Relaxed structures: R-3c AlF3(10-14) on Ia-3 Sc2O3(110)

2 cells of AlF3(10-14) on 1 of Sc2O3(110), with [12-3-1] along [1-1-1]; the film is strained by +2.6% and +0.5% in the plane and −1.0% along its normal. The learned potential PET-MAD placed the film on the substrate, for up to three pairs of terminations. DFT then relaxed up to 6 Å on each side of the interface, with the rest of the substrate held and the rest of the film rigid, and the same atoms of each slab alone.

The strained slab of R-3c AlF3(10-14) alone (32 Al and 96 F atoms), relaxed in r2SCAN+rVV10:
128
Lattice="8.5228 0 0 -2.8409 8.0354 0 0 0 33.6" pbc="T T F"
F 1.642 5.058 6.667
F -1.74 6.366 6.663
F 7.511 1.229 6.759
F 3.857 2.116 6.763
Al 1.26 4.79 8.233
Al -1.577 6.814 8.227
Al 6.98 0.812 8.251
Al 4.089 2.751 8.254
F 5.796 2.166 8.366
F 2.426 3.417 8.395
F 0.109 6.171 8.368
F 5.256 7.432 8.382
F 1.831 0.229 9.099
F 0.074 3.779 9.099
F 4.661 4.23 9.088
F 2.925 7.824 9.087
F 2.124 5.512 9.606
F -1.955 5.767 9.615
F 7.805 1.47 9.669
F 3.75 1.756 9.672
Al 2.571 0.841 10.645
Al -0.249 2.882 10.645
Al 5.41 4.861 10.625
Al 2.59 6.9 10.623
F 1.434 2.235 10.674
F 6.581 3.493 10.67
F 4.272 6.254 10.654
F 0.895 7.501 10.66
F 5.975 0.269 11.611
F 4.259 3.879 11.607
F 0.289 4.301 11.607
F -1.428 7.897 11.609
F 3.357 1.514 12.132
F -0.627 1.915 12.125
F 6.203 5.551 12.104
F 2.211 5.921 12.103
Al 6.739 0.931 13.107
F 5.592 2.318 13.106
Al 3.9 2.938 13.11
F 2.207 3.565 13.116
Al 1.057 4.949 13.107
F -0.09 6.335 13.106
Al -1.782 6.956 13.11
F 5.048 7.583 13.116
F 1.587 0.343 14.095
F -0.107 3.984 14.102
F 4.428 4.361 14.095
F 2.734 8.002 14.102
F 7.518 1.604 14.581
F 3.532 1.973 14.588
F 1.836 5.622 14.581
F 6.373 5.991 14.588
Al 2.36 1.014 15.576
F 1.213 2.4 15.575
Al -0.478 3.021 15.579
F 6.352 3.648 15.585
Al 5.201 5.031 15.576
F 4.054 6.418 15.575
Al 2.362 7.039 15.579
F 0.67 7.665 15.585
F 1.196 0.049 16.571
F 5.732 0.426 16.564
F 4.037 4.067 16.571
F 0.05 4.444 16.564
F 3.139 1.687 17.05
F 7.676 2.056 17.057
F 5.98 5.705 17.05
F 1.994 6.074 17.057
Al 6.505 1.097 18.045
F 5.358 2.483 18.044
Al 3.666 3.104 18.048
Al 0.823 5.114 18.045
F -0.324 6.501 18.044
Al -2.016 7.122 18.048
F 1.973 3.731 18.054
F 4.814 7.748 18.054
F 5.34 0.132 19.04
F 1.353 0.509 19.034
F -0.341 4.15 19.04
F 4.194 4.526 19.034
F 7.284 1.77 19.519
F 3.298 2.139 19.526
F 1.602 5.788 19.519
F 6.139 6.156 19.526
Al 2.126 1.179 20.514
F 0.979 2.566 20.514
Al -0.713 3.187 20.517
F 6.118 3.813 20.523
Al 4.967 5.197 20.514
F 3.82 6.584 20.514
Al 2.128 7.204 20.517
F 0.436 7.831 20.523
F 0.971 0.201 21.513
F 5.509 0.586 21.512
F 3.812 4.219 21.513
F -0.173 4.604 21.512
F 2.896 1.828 22.016
F 7.463 2.244 22.023
F 5.737 5.846 22.016
F 1.781 6.262 22.023
Al 6.296 1.272 22.993
F 5.125 2.643 22.961
Al 3.429 3.244 22.992
F 1.745 3.893 22.962
Al 0.615 5.29 22.993
F -0.557 6.661 22.961
Al -2.252 7.262 22.992
F 4.586 7.911 22.962
F 5.135 0.369 24.001
F 1.052 0.621 24.004
F -0.547 4.387 24.001
F 3.893 4.639 24.004
F 7.05 1.892 24.529
F 3.1 2.331 24.531
F 1.369 5.909 24.529
F 5.941 6.348 24.531
F 0.763 2.7 25.261
F 5.915 3.958 25.26
F 3.604 6.717 25.261
F 0.233 7.976 25.26
Al 1.912 1.313 25.396
Al -0.907 3.354 25.398
Al 4.753 5.331 25.396
Al 1.934 7.372 25.398
F -0.731 3.864 26.95
F 2.11 7.881 26.95
F 1.526 1.007 26.969
F 4.367 5.024 26.969
